Relaxed structures: Pt3Tc on amorphous ZrO2

The learned potential PET-MAD made the oxide and the electrode by melting and quenching. DFT then relaxed the atoms toward forces of 0.1 eV/Å.

A periodic stack of oxide and electrode (O84Pt62Tc20Zr42), relaxed in r2SCAN:
208
Lattice="10.5 0 0 0 10.5 0 0 0 26.3432" pbc="T T T"
Zr 1.892 2.833 0.208
Zr 1.856 8.205 0.212
Zr 9.47 0.436 0.326
Zr 7.186 2.954 0.528
O 3.071 4.408 0.61
Zr 9.56 5.743 0.626
O 0.638 9.718 0.939
O 3.266 9.54 0.957
O 5.988 7.047 1.081
O 5.864 9.634 1.104
O 0.576 4.224 1.184
O 0.67 6.838 1.18
O 3.285 6.915 1.169
O 3.077 1.56 1.311
O 0.418 1.701 1.324
O 5.715 4.344 1.527
O 5.729 1.72 1.597
O 8.444 4.347 1.655
O 8.327 1.643 1.755
O 8.554 9.633 1.826
O 8.702 6.882 2.111
Zr 2.023 5.422 2.21
Zr 4.522 8.343 2.226
Zr 1.855 0.299 2.319
Zr 6.939 0.202 2.618
Zr 6.942 5.936 2.65
Zr 9.991 2.94 2.836
Zr 5.178 3.089 3.251
O 3.329 4.26 3.334
O 5.088 6.707 3.437
Zr 9.124 8.417 3.444
O 2.938 9.431 3.417
O 1.261 1.9 3.725
O 0.409 4.569 3.661
O 5.494 9.461 3.703
O 2.367 6.77 3.777
O 0.313 9.729 3.826
O 3.824 1.589 3.909
O 6.737 4.337 3.875
O 6.477 1.6 4.088
O 7.539 7.246 4.223
O 9.217 1.917 4.428
O 7.929 9.801 4.397
O 10.389 7.28 4.7
Zr 1.68 8.41 4.844
Zr 3.868 5.879 5.007
Zr 4.059 0.02 5.189
Zr 2.76 2.957 5.241
O 4.718 3.933 5.301
Zr 0.318 0.929 5.416
Zr 6.222 8.167 5.448
O 8.795 4.759 5.518
O 3.982 8.237 5.489
Zr 0.12 5.424 5.6
Zr 7.589 0.96 5.729
O 2.198 4.867 5.743
O 2.054 10.289 5.702
Zr 6.878 4.574 5.995
O 5.67 6.261 5.982
O 5.924 10.184 6.202
O 3.784 1.617 6.435
O 1.087 2.515 6.371
O 9.336 0.446 6.636
O 6.927 2.647 6.678
Pt 2.946 7.726 7.291
Pt 0.314 7.764 7.454
Pt 7.499 7.834 7.937
Pt 6.577 10.454 8.264
Pt 10.28 5.32 8.363
Pt 9.228 9.816 8.414
Pt 4.037 1.702 8.471
Tc 6.571 2.645 8.638
Pt 1.194 3.019 8.556
Pt 7.46 5.219 8.572
Pt 5.095 6.892 8.617
Pt 4.78 4.345 8.914
Pt 2.353 5.683 9.011
Pt 4.197 9.45 8.982
Pt 1.067 0.274 9.187
Pt 9.029 3.175 9.297
Tc 1.83 8.238 9.546
Pt 9.828 7.646 9.916
Pt 7.595 1.14 10.348
Tc 2.508 2.183 10.491
Pt 7.642 8.943 10.456
Tc 3.803 7.375 10.751
Pt 4.944 2.149 10.894
Pt 6.458 6.544 10.879
Pt 9.047 5.409 11.001
Pt 0.787 3.879 11.109
Pt 6.805 3.92 11.071
Pt 2.826 10.136 11.192
Pt 3.497 4.694 11.292
Pt 5.47 10.137 11.34
Pt 1.35 6.524 11.502
Tc 0.651 1.138 11.709
Pt 0.549 9.059 11.859
Pt 8.993 2.758 12.112
Pt 8.829 10.445 12.341
Pt 9.085 7.585 12.639
Pt 6.555 8.328 12.85
Pt 3.919 8.602 13.132
Pt 6.867 1.431 13.187
Pt 2.256 2.6 13.248
Pt 4.856 6.077 13.232
Tc 4.236 0.827 13.316
Pt 4.973 3.404 13.257
Pt 7.532 5.479 13.303
Pt 10.302 5.121 13.427
Tc 1.734 0 13.706
Pt 2.41 5.279 13.756
Tc 10.212 1.476 14.014
Pt 1.502 7.777 14.075
Pt 9.737 9.43 14.583
Pt 8.681 3.516 14.875
Pt 5.87 9.809 14.902
Pt 6.435 7.11 15.173
Pt 9.265 6.787 15.302
Tc 5.535 1.851 15.437
Pt 6.119 4.448 15.425
Tc 3.551 3.503 15.541
Pt 0.886 3.274 15.613
Pt 3.174 0.787 15.712
Pt 8.136 1.038 15.744
Pt 3.48 8.64 15.821
Tc 3.855 6.01 15.943
Tc 1.187 5.968 16.039
Pt 0.473 0.507 16.271
Tc 0.749 8.343 16.635
Pt 7.91 8.926 16.602
Pt 9.627 4.598 17.21
Pt 5.215 0.002 17.434
Pt 7.216 3.075 17.511
Pt 7.382 5.972 17.48
Pt 5.383 7.795 17.53
Tc 4.474 2.524 17.698
Pt 2.451 4.496 17.757
Tc 2.659 7.216 17.799
Pt 1.925 1.944 17.868
Tc 5.096 4.719 17.924
Tc 9.631 7.175 17.987
Pt 2.343 9.869 18.046
Tc 9.617 2.025 18.066
Tc 7.736 0.428 18.285
Pt 10.017 9.775 18.547
Tc 7.758 8.293 19.099
O 10.228 6.635 19.788
O 2.863 7.205 19.751
O 4.784 5.112 19.908
O 6.936 0.876 20.033
O 10.32 2.553 20.043
O 1.719 4.464 19.964
Zr 1.969 2.272 20.46
O 8.404 4.182 20.48
O 6.934 6.943 20.454
O 3.428 0.796 20.552
Zr 10.314 4.811 20.597
Zr 3.129 9.102 20.592
O 5.165 9.414 20.61
Zr 8.358 2.122 20.738
Zr 6.581 4.947 20.767
Zr 3.101 5.558 21.12
Zr 10.158 8.083 21.249
O 8.284 8.896 21.267
O 1.156 9.466 21.273
Zr 5.311 0.94 21.395
O 3.39 3.352 21.401
O 6.464 2.843 21.549
O 1.292 6.601 21.804
Zr 6.25 8.236 21.836
O 4.282 7.356 22.139
O 0.214 4.007 22.422
O 9 1.259 22.501
O 9.399 6.342 22.514
O 1.543 1.658 22.551
O 6.507 10.27 22.628
O 6.387 5.335 22.727
O 3.246 9.666 22.659
O 4.738 1.903 23.112
O 2.747 5.03 23.068
O 10.13 8.936 23.231
Zr 1.291 10.252 23.266
Zr 8.387 9.954 23.433
Zr 3.012 2.993 23.458
O 8.213 3.681 23.519
Zr 0.902 5.681 23.601
O 7.237 7.992 23.686
Zr 6.171 3.281 23.766
Zr 9.898 2.653 23.946
Zr 8.059 5.885 23.991
Zr 3.69 8.172 24.014
O 4.463 4.076 24.625
O 10.396 0.667 24.681
O 1.254 3.462 24.698
O 2.094 6.922 24.839
O 2.127 9.355 24.867
O 9.864 5.261 24.958
O 5.088 6.975 25.026
O 4.937 9.525 25.03
O 3.093 1.68 25.182
O 6.116 1.909 25.412
O 8.027 9.918 25.443
O 6.79 4.581 25.482
O 8.903 2.372 25.765
O 8.177 6.919 25.806
Zr 6.596 8.323 25.836
Zr 4.806 5.346 26.227
Zr 4.55 0.7 26.266

A periodic stack of oxide and electrode (O84Pt62Tc20Zr42), relaxed in r2SCAN:
208
Lattice="10.5 0 0 0 10.5 0 0 0 26.7483" pbc="T T T"
Zr 6.95 8.631 0.058
Zr 4.311 0.118 0.378
Zr 8.142 2.069 0.396
O 0.415 5.533 0.544
O 7.576 0.123 0.727
Zr 3.86 3.489 0.701
O 6.153 6.751 0.902
Zr 9.946 7.103 1.123
O 7.207 3.853 1.183
O 5.255 9.074 1.31
O 2.431 10.243 1.254
O 1.958 2.843 1.378
O 9.799 2.995 1.435
O 10.434 0.451 1.707
O 4.814 1.697 1.739
O 2.811 7.548 1.717
O 8.267 8.394 1.774
O 4.276 4.954 2.036
Zr 4.667 7.292 2.28
O 8.872 5.799 2.444
Zr 8.608 10.223 2.517
O 7.876 1.802 2.574
Zr 0.934 2.082 2.853
Zr 1.986 8.932 2.916
Zr 8.347 3.851 2.955
O 0.098 7.901 3.005
Zr 5.934 1.448 3.568
O 3.917 8.879 3.65
O 6.875 10.178 3.716
O 1.611 0.386 3.81
O 10.213 3.361 3.898
O 6.317 3.537 3.878
O 2.706 3.123 4.043
Zr 4.141 4.645 4.036
O 5.51 6.432 4.11
Zr 9.184 6.783 4.228
O 2.851 6.098 4.284
O 9.431 0.09 4.391
O 8.373 4.86 4.821
O 4.395 1.038 4.882
O 7.866 7.938 5.144
O 1.755 8.698 5.193
O 0.11 6.145 5.445
O 7.087 1.615 5.466
Zr 3.877 9.571 5.555
Zr 0.644 0.017 5.662
Zr 7.767 10.184 5.727
O 4.657 3.726 5.841
Zr 10.407 3.996 5.843
O 0.872 2.104 5.888
Zr 3.042 2.381 5.945
Zr 6.024 7.202 5.93
Zr 6.865 3.638 5.976
Zr 2.09 6.679 6.025
O 5.851 9.325 6.093
O 4.014 7.54 6.27
O 1.925 4.55 6.394
O 2.603 0.352 6.539
O 9.6 9.644 6.598
O 8.798 3.406 6.851
O 6.603 5.526 6.857
Pt 5.798 2.12 8.389
Pt 1.478 4.977 8.431
Pt 10.285 9.806 8.504
Pt 5.242 9.964 8.476
Pt 7.749 0.223 8.593
Pt 9.816 7.108 8.591
Pt 1.868 7.87 8.579
Pt 2.47 0.096 8.662
Pt 7.325 8.178 8.682
Pt 8.309 2.852 8.781
Pt 7.414 5.545 8.802
Pt 3.248 2.772 8.856
Pt 0.541 2.425 9.044
Pt 5.244 4.228 9.85
Pt 3.611 6.287 9.797
Pt 9.841 4.733 10.083
Tc 4.504 0.825 10.459
Pt 9.484 0.828 10.616
Pt 3.812 8.84 10.568
Tc 5.911 7.269 10.736
Pt 1.106 9.611 10.712
Tc 2.221 1.546 10.928
Pt 7.005 1.994 10.873
Pt 0.934 6.81 10.92
Pt 8.576 7.113 10.92
Pt 2.014 4.249 10.965
Pt 7.259 9.552 11.148
Pt 7.388 4.679 11.319
Tc 10.347 2.972 11.84
Pt 4.297 2.937 11.994
Pt 4.68 5.636 12.218
Pt 9.688 8.9 12.605
Tc 3.305 0.184 12.717
Pt 5.833 0.57 12.819
Pt 2.146 8.371 12.825
Tc 5.015 8.367 12.842
Pt 0.709 0.618 12.909
Tc 10.036 6.349 13.005
Pt 8.513 1.123 13.099
Pt 7.14 6.66 13.088
Tc 8.993 4.024 13.223
Pt 2.13 5.723 13.238
Pt 1.94 3.003 13.414
Pt 6.52 3.251 13.488
Tc 7.383 9.207 13.731
Pt 4.312 1.964 14.547
Pt 4.303 4.668 14.639
Tc 3.454 7.531 14.91
Tc 0.835 7.407 14.982
Pt 0.179 1.878 15.129
Pt 1.96 9.846 15.131
Pt 9.602 9.882 15.126
Pt 10.291 4.927 15.23
Pt 4.64 9.949 15.17
Pt 7.054 0.782 15.363
Pt 6.888 5.222 15.381
Pt 8.747 7.316 15.376
Pt 5.987 7.661 15.378
Pt 8.376 3.073 15.586
Tc 2.281 5.587 15.902
Pt 2.593 2.97 16.279
Tc 5.653 3.159 16.471
Tc 7.516 9.049 16.992
Pt 4.749 5.795 17.098
Tc 1.213 0.899 17.16
Tc 8.398 5.319 17.331
Pt 0.32 8.923 17.374
Pt 9.066 0.751 17.452
Pt 3.925 0.919 17.512
Pt 0.063 3.432 17.496
Pt 2.644 7.54 17.512
Pt 0.215 6.231 17.608
Pt 4.958 8.828 17.688
Pt 6.444 0.639 18.022
Pt 7.675 3.04 18.228
Tc 2.454 4.818 18.203
Tc 8.553 7.821 18.421
Tc 4.514 3.412 18.506
Tc 2.165 2.426 18.885
Pt 6.757 5.923 19.003
Pt 2.701 9.667 19.091
Pt 0.338 0.389 19.452
O 5.33 4.428 20.026
O 2.745 5.648 19.994
O 7.958 8.682 20.152
O 8.35 2.434 20.255
O 3.606 2.605 20.446
O 10.045 6.883 20.442
O 1.157 3.266 20.48
Zr 7.45 0.202 20.569
Zr 0.773 5.367 20.643
O 9.497 0.256 21.045
O 6.084 1.813 21.038
O 5.353 9.781 20.979
Zr 6.976 3.724 21.105
Zr 3.919 8.248 21.134
Zr 4.314 0.952 21.438
Zr 10.048 2.401 21.359
Zr 3.712 4.509 21.527
O 4.612 6.449 21.671
Zr 8.495 7.275 21.658
O 9.874 4.401 21.842
O 7.446 5.501 22.045
O 2.1 8.384 22.163
Zr 0.653 9.969 22.152
O 1.991 5.316 22.314
O 2.496 0.595 22.492
O 5.437 4.036 22.647
O 6.775 7.952 22.588
O 7.438 0.16 22.696
O 9.666 8.702 22.655
O 8.225 2.795 22.926
O 10.468 1.324 23.083
O 4.349 8.84 23.133
O 4.876 1.175 23.456
Zr 5.822 6.376 23.453
O 3.233 3.397 23.616
O 9.157 6.516 23.616
Zr 8.971 4.549 23.838
Zr 6.162 9.525 23.828
Zr 8.674 1.026 24.117
Zr 2.647 8.389 24.214
Zr 2.803 1.506 24.304
O 3.782 6.514 24.26
O 0.793 9.631 24.333
Zr 2.186 5.216 24.387
Zr 5.563 3.011 24.495
O 0.393 4.21 24.512
O 6.941 4.91 24.51
O 1.204 7.024 24.665
Zr 9.787 8.107 24.692
O 8.193 9.495 24.912
O 6.206 7.608 25.034
O 7.128 1.969 25.247
O 2.956 10.048 25.491
O 1.47 1.81 25.725
O 5.669 10.01 25.729
O 9.594 1.205 25.934
O 4.211 1.954 25.879
O 8.845 3.998 25.925
O 5.264 4.258 26.122
O 2.525 4.352 26.175
O 8.533 6.98 26.299
Zr 0.885 0.036 26.588
Zr 0.47 3.699 26.59
Zr 7.091 5.306 26.561
O 0.089 8.657 26.658

A periodic stack of oxide and electrode (O84Pt62Tc20Zr42), relaxed in r2SCAN:
208
Lattice="10.5 0 0 0 10.5 0 0 0 27.1283" pbc="T T T"
Zr 8.717 9.143 0.037
O 8.99 4.406 0.118
Zr 6.923 5.982 0.08
O 0.879 0.602 0.198
O 4.156 2.992 0.15
Zr 1.82 5.515 0.223
Zr 4.143 8.266 0.233
Zr 8.073 2.466 0.333
Zr 2.234 2.154 0.496
O 6.292 1.552 0.796
O 8.774 0.55 0.859
O 5.229 6.662 0.896
O 6.691 4.115 1.104
O 2.627 7.162 1.31
O 7.141 8.945 1.399
O 2.084 3.981 1.522
O 8.292 6.524 1.544
O 3.908 1.084 1.767
O 0.434 5.948 1.808
Zr 5.109 3.193 1.935
O 9.779 8.895 1.875
Zr 5.879 10.423 2.111
Zr 10.358 0.492 2.157
O 9.05 2.674 2.157
Zr 9.269 4.812 2.229
O 4.426 8.928 2.338
O 1.475 1.781 2.538
Zr 0.999 7.68 2.762
O 1.477 9.683 2.777
O 4.151 4.78 2.868
Zr 4.389 6.806 3.056
Zr 8.008 8.014 3.062
O 6.04 1.924 3.237
O 6.444 6.718 3.313
Zr 2.929 0.435 3.443
Zr 2.063 3.814 3.627
O 7.081 9.776 3.732
O 0.006 3.925 3.776
O 7.891 4.486 3.818
O 9.817 7.27 3.936
O 2.544 7.208 3.977
O 9.784 0.852 4.093
O 3.484 2.44 4.108
Zr 8.86 2.681 4.431
O 4.485 0.059 4.726
Zr 6.776 5.769 5.128
O 4.753 6.559 5.135
Zr 5.331 2.171 5.206
O 2.33 4.785 5.302
O 7.594 7.769 5.325
O 1.906 0.33 5.383
O 7.266 1.372 5.529
O 5.908 4.006 5.77
Zr 7.174 9.839 5.78
O 9.274 9.529 6.046
O 9.854 2.476 6.144
O 8.641 5.538 6.144
Zr 2.882 6.511 6.084
Zr 9.639 7.33 6.108
Zr 0.079 0.648 6.2
O 1.076 7.379 6.158
Zr 3.512 10.369 6.642
O 4.466 1.598 6.896
O 5.568 9.499 6.933
O 3.421 8.386 7.288
Pt 6.364 4.315 7.823
Pt 9.066 4.35 7.813
Pt 3.642 4.642 8.222
Pt 9.137 9.608 8.248
Pt 1.065 4.873 8.528
Pt 1.111 0.156 8.669
Tc 4.963 8.759 8.663
Pt 2.311 2.469 8.808
Pt 9.552 6.799 8.754
Pt 5.304 6.394 8.947
Pt 5.011 2.311 9.066
Pt 2.4 8.362 9.418
Pt 6.86 0.078 9.511
Pt 10.305 2.694 9.49
Pt 7.311 7.954 9.544
Pt 3.676 0.186 9.637
Pt 7.606 2.59 9.591
Pt 7.56 5.261 9.937
Tc 9.302 0.587 10.312
Pt 2.974 6.018 10.428
Pt 10.371 8.655 10.433
Pt 0.236 5.785 10.906
Pt 3.034 3.424 11.091
Pt 5.273 7.694 11.339
Pt 5.417 5.029 11.481
Pt 1.778 10.279 11.492
Tc 5.383 2.431 11.588
Pt 8.998 3.784 11.628
Pt 5.343 10.299 11.691
Tc 1.882 7.715 11.915
Pt 7.829 8.942 11.907
Tc 7.648 1.252 11.996
Pt 0.759 2.304 12.208
Pt 7.557 6.163 12.671
Pt 10.005 10.3 12.737
Pt 1.813 4.969 12.866
Pt 9.953 7.425 12.92
Pt 3.235 1.446 12.988
Tc 6.918 3.537 13.111
Pt 3.509 9.208 13.293
Pt 3.955 6.562 13.489
Pt 4.251 3.853 13.625
Pt 5.714 1.233 13.938
Pt 9.745 4.894 13.868
Pt 6.124 8.216 13.947
Pt 9.12 2.178 14.076
Pt 7.912 10.236 14.307
Tc 1.138 0.837 14.525
Pt 1.682 7.617 14.54
Tc 1.136 3.174 14.694
Tc 6.093 5.707 14.775
Pt 10.171 9.113 15.14
Tc 8.481 6.878 15.174
Pt 3.444 0.36 15.507
Pt 2.45 5.347 15.541
Pt 6.081 3.262 15.601
Pt 3.897 8.164 16.012
Pt 5.904 9.981 16.031
Tc 10.453 6.437 16.109
Pt 3.461 2.924 16.155
Pt 9.653 3.678 16.309
Pt 7.83 1.458 16.421
Tc 6.343 7.387 16.559
Tc 1.16 1.942 16.979
Pt 8.279 9.223 16.967
Pt 1.47 9.775 16.954
Pt 7.309 5.032 17.051
Pt 4.564 5.442 17.108
Pt 5.425 1.602 17.695
Pt 1.691 4.554 17.976
Pt 2.342 7.132 18.016
Tc 3.929 9.928 18.006
Pt 10.312 8.044 18.157
Pt 9.816 0.467 18.317
Pt 9.607 5.415 18.411
Tc 8.317 2.804 18.494
Tc 4.891 7.677 18.622
Tc 3.188 2.503 18.687
Tc 6.28 9.659 18.664
Pt 7.634 7.295 18.766
Tc 0.002 2.929 19.047
Tc 2.009 0.652 19.116
O 7.305 2.802 20.213
O 4.285 3.299 20.277
Zr 5.549 1.598 20.416
Zr 0.748 6.264 20.433
O 5.025 6.897 20.496
O 6.829 10.314 20.524
O 1.443 0.446 21.025
O 0.149 3.035 20.986
O 7.729 7.993 20.993
O 2.445 5.493 21.089
O 0.905 8.1 21.142
Zr 4.308 5.101 21.25
O 9.49 5.472 21.409
Zr 5.633 8.666 21.456
O 4.405 0.04 21.589
Zr 8.639 3.492 21.583
Zr 8.67 9.747 21.676
Zr 2.268 9.291 21.975
O 9.144 1.323 22.132
O 6.891 4.885 22.188
O 5.74 2.289 22.409
Zr 8.058 6.568 22.498
Zr 0.865 1.79 22.604
O 3.872 8.153 22.562
O 2.697 2.779 22.722
O 9.327 8.262 23.013
O 7.407 10.139 23.116
O 6.423 7.706 23.168
Zr 4.136 1.327 23.271
O 4.298 5.131 23.284
O 2.299 0.338 23.434
O 8.276 3.279 23.622
O 0.53 3.485 23.786
O 1.668 6.028 23.804
O 1.564 8.555 23.793
Zr 6.15 3.866 24.016
O 9.144 5.85 24.115
O 10.451 0.648 24.19
Zr 8.438 1.251 24.273
Zr 2.518 4.172 24.311
Zr 3.275 7.27 24.392
O 5.129 0.078 24.526
Zr 0.041 7.323 24.496
O 4.378 2.883 24.672
Zr 6.469 8.969 24.822
Zr 9.827 4.237 25.296
O 6.761 2.239 25.39
O 6.715 5.078 25.417
Zr 1.42 10.222 25.44
O 4.974 7.734 25.469
O 7.857 10.276 25.643
O 3.175 5.703 25.812
O 9.319 2.313 25.85
O 10.36 8.807 25.913
O 2.96 1.009 25.977
O 2.629 8.561 25.994
O 0.286 5.989 26.087
O 7.616 7.721 26.112
O 1.499 3.63 26.153
Zr 5.048 1.372 26.267
O 5.218 9.94 27.086

A periodic stack of oxide and electrode (O84Pt62Tc20Zr42), relaxed in r2SCAN:
208
Lattice="10.5 0 0 0 10.5 0 0 0 27.0277" pbc="T T T"
O 4.553 2.117 0.189
Zr 3.966 6.998 0.276
O 2.555 0.06 0.372
Zr 6.922 5.377 0.609
Zr 8.986 8.672 0.566
O 5.028 8.803 0.571
Zr 9.912 3.749 0.739
O 8.591 1.969 0.767
O 1.137 2.435 0.788
Zr 6.534 1.91 1.174
O 2.266 7.765 1.19
O 0.072 10.127 1.183
O 7.433 7.442 1.352
O 0.751 4.941 1.504
O 5.111 5.972 1.609
O 6.362 3.772 1.831
O 3.192 3.855 1.791
O 10.03 7.532 1.819
O 7.954 9.904 1.908
O 5.354 0.524 2.062
O 8.456 5.048 2.091
Zr 2 9.586 2.149
Zr 6.1 8.995 2.424
Zr 9.468 0.897 2.562
Zr 1.301 6.49 2.689
O 9.912 2.917 2.788
Zr 1.631 2.933 2.96
O 1.193 0.819 3.175
O 7.529 1.717 3.224
Zr 8.546 6.875 3.224
O 3.905 9.348 3.175
Zr 4.207 4.84 3.28
O 3.368 6.756 3.419
Zr 7.743 3.775 3.604
O 1.397 8.511 3.738
O 3.597 2.414 3.781
O 1.96 4.756 3.828
O 6.527 7.501 3.803
O 10.38 6.359 4.085
Zr 4.455 0.691 4.179
O 5.842 4.062 4.267
O 6.341 10.009 4.323
O 9.497 0.551 4.58
O 8.146 5.408 4.719
O 8.828 8.265 4.717
Zr 3.137 8.107 4.945
O 1.179 2.699 5.082
Zr 7.571 0.979 5.322
O 2.874 10.373 5.278
Zr 0.931 0.664 5.448
O 3.885 5.055 5.369
O 8.048 2.991 5.597
O 5.568 1.613 5.669
Zr 6.963 8.211 5.751
Zr 1.914 4.561 5.926
O 1.86 6.838 5.852
Zr 10.289 7.358 5.897
Zr 5.087 3.587 6.174
O 4.858 8.321 6.174
O 0.397 9.254 6.431
O 10.424 5.228 6.524
O 7.527 9.954 6.623
Zr 8.38 4.732 6.756
O 8.251 6.918 6.816
O 3.215 3.282 6.892
O 6.348 4.865 7.077
Pt 0.444 1.598 7.944
Pt 2.754 0.237 8.092
Tc 4.848 9.099 8.094
Pt 8.665 0.233 8.199
Tc 0.485 9.493 8.432
Pt 0.346 4.435 8.52
Pt 5.153 1.077 8.694
Pt 6.813 7.24 8.667
Pt 2.658 2.88 8.784
Pt 6.266 3.655 8.811
Pt 2.625 8.189 8.752
Pt 8.8 2.849 8.978
Pt 2.584 5.661 8.968
Pt 9.161 8.19 9.546
Pt 8.677 5.501 9.713
Pt 6.911 9.637 9.739
Pt 4.835 5.508 10.158
Tc 4.847 8.151 10.252
Pt 10.068 0.461 10.393
Pt 7.068 1.649 10.467
Pt 2.331 0.707 10.627
Pt 0.704 3.001 10.698
Pt 4.498 2.93 10.799
Tc 0.791 5.679 10.827
Pt 0.942 8.505 10.892
Tc 4.83 0.223 11.093
Pt 6.882 6.868 11.382
Pt 6.816 4.121 11.613
Pt 2.947 6.853 11.66
Pt 2.591 4.254 12.124
Pt 9.368 4.389 12.14
Pt 9.491 7.069 12.118
Pt 8.854 1.767 12.425
Pt 6.782 9.492 12.482
Pt 2.862 9.461 12.702
Pt 9.414 9.66 12.667
Pt 0.952 1.126 12.776
Tc 6.175 1.607 12.834
Tc 3.513 1.595 12.899
Pt 4.955 7.731 13.122
Pt 4.862 3.786 13.477
Pt 1.194 7.153 13.7
Pt 6.785 5.916 13.794
Pt 0.722 3.593 13.883
Pt 7.781 3.41 14.34
Tc 9.549 5.76 14.371
Pt 3.537 5.954 14.42
Pt 4.903 10.283 14.364
Tc 7.652 0.425 14.526
Pt 8.125 8.193 14.617
Tc 0.621 9.516 14.599
Pt 10.074 1.488 14.982
Tc 2.411 0.594 15.05
Pt 5.671 2.028 15.534
Pt 3.112 3.142 15.463
Pt 2.994 8.495 15.471
Pt 1.335 5.208 15.808
Pt 5.659 7.794 15.842
Pt 5.588 4.748 15.883
Tc 9.587 3.984 16.16
Tc 7.942 5.847 16.176
Pt 0.029 7.469 16.307
Pt 9.399 9.82 16.536
Tc 6.596 10.1 16.595
Pt 8.231 1.724 16.947
Tc 4.128 0.073 16.982
Pt 1.202 2.02 17.047
Tc 3.457 6.024 17
Pt 1.568 9.766 17.429
Pt 7.925 7.928 17.658
Pt 7.293 4.03 18.043
Pt 5.902 6.311 18.123
Pt 4.374 4.006 18.244
Pt 4.056 8.277 18.151
Pt 5.887 1.681 18.3
Tc 3.275 1.804 18.283
Pt 9.527 5.742 18.275
Tc 1.568 4.769 18.402
Tc 1.638 6.965 18.353
Tc 10.123 0.588 18.587
Pt 9.823 3.08 18.631
Pt 7.662 10.273 18.948
Zr 2.516 9.993 20.116
O 2.926 1.516 20.193
O 1.908 7.693 20.245
O 0.427 10.479 20.222
O 4.356 9.023 20.28
O 1.249 4.135 20.369
Zr 5.837 5.12 20.522
O 3.77 5.398 20.973
Zr 9.431 4.344 21.148
O 9.925 6.298 21.123
O 7.796 10.481 21.13
Zr 2.948 3.49 21.158
O 5.861 7.063 21.244
O 8.681 2.352 21.362
O 7.509 4.639 21.409
Zr 3.756 7.334 21.44
O 5.139 3.269 21.464
Zr 6.268 9.2 21.595
Zr 6.649 1.935 21.714
Zr 9.768 0.712 21.799
Zr 0.556 7.621 21.921
O 5.455 0.419 22.073
O 2.291 9.387 22.101
O 9.949 9.22 22.338
O 0.781 1.881 22.422
O 2.312 6.973 22.988
O 4.695 8.403 23.016
O 2.42 4.011 23.055
O 9.744 4.262 23.229
O 7.325 8.593 23.446
O 4.863 5.696 23.556
O 8.838 0.615 23.725
O 6.874 2.439 23.755
O 10.295 7.28 23.845
Zr 0.82 3.079 24.004
Zr 2.841 9.078 24.049
O 7.411 5.66 24.174
Zr 5.984 7.212 24.257
Zr 9.252 9.089 24.292
Zr 5.993 4.092 24.516
Zr 2.919 5.526 24.51
Zr 9.431 5.722 24.736
O 1.041 9.746 24.921
O 4.051 10.337 24.901
O 4.1 3.81 25.099
O 0.939 4.922 25.078
O 3.581 7.511 25.26
Zr 8.077 1.582 25.397
O 1.987 2.054 25.401
O 9.948 2.443 25.637
O 8.753 7.714 25.794
O 5.816 6.325 26.141
O 9.208 10.301 26.078
O 6.861 3.502 26.242
Zr 0.753 0.687 26.386
O 6.574 0.666 26.443
O 8.9 5.101 26.607
O 2.997 5.372 26.611
Zr 4.532 0.123 26.753
Zr 2.996 3.293 26.868
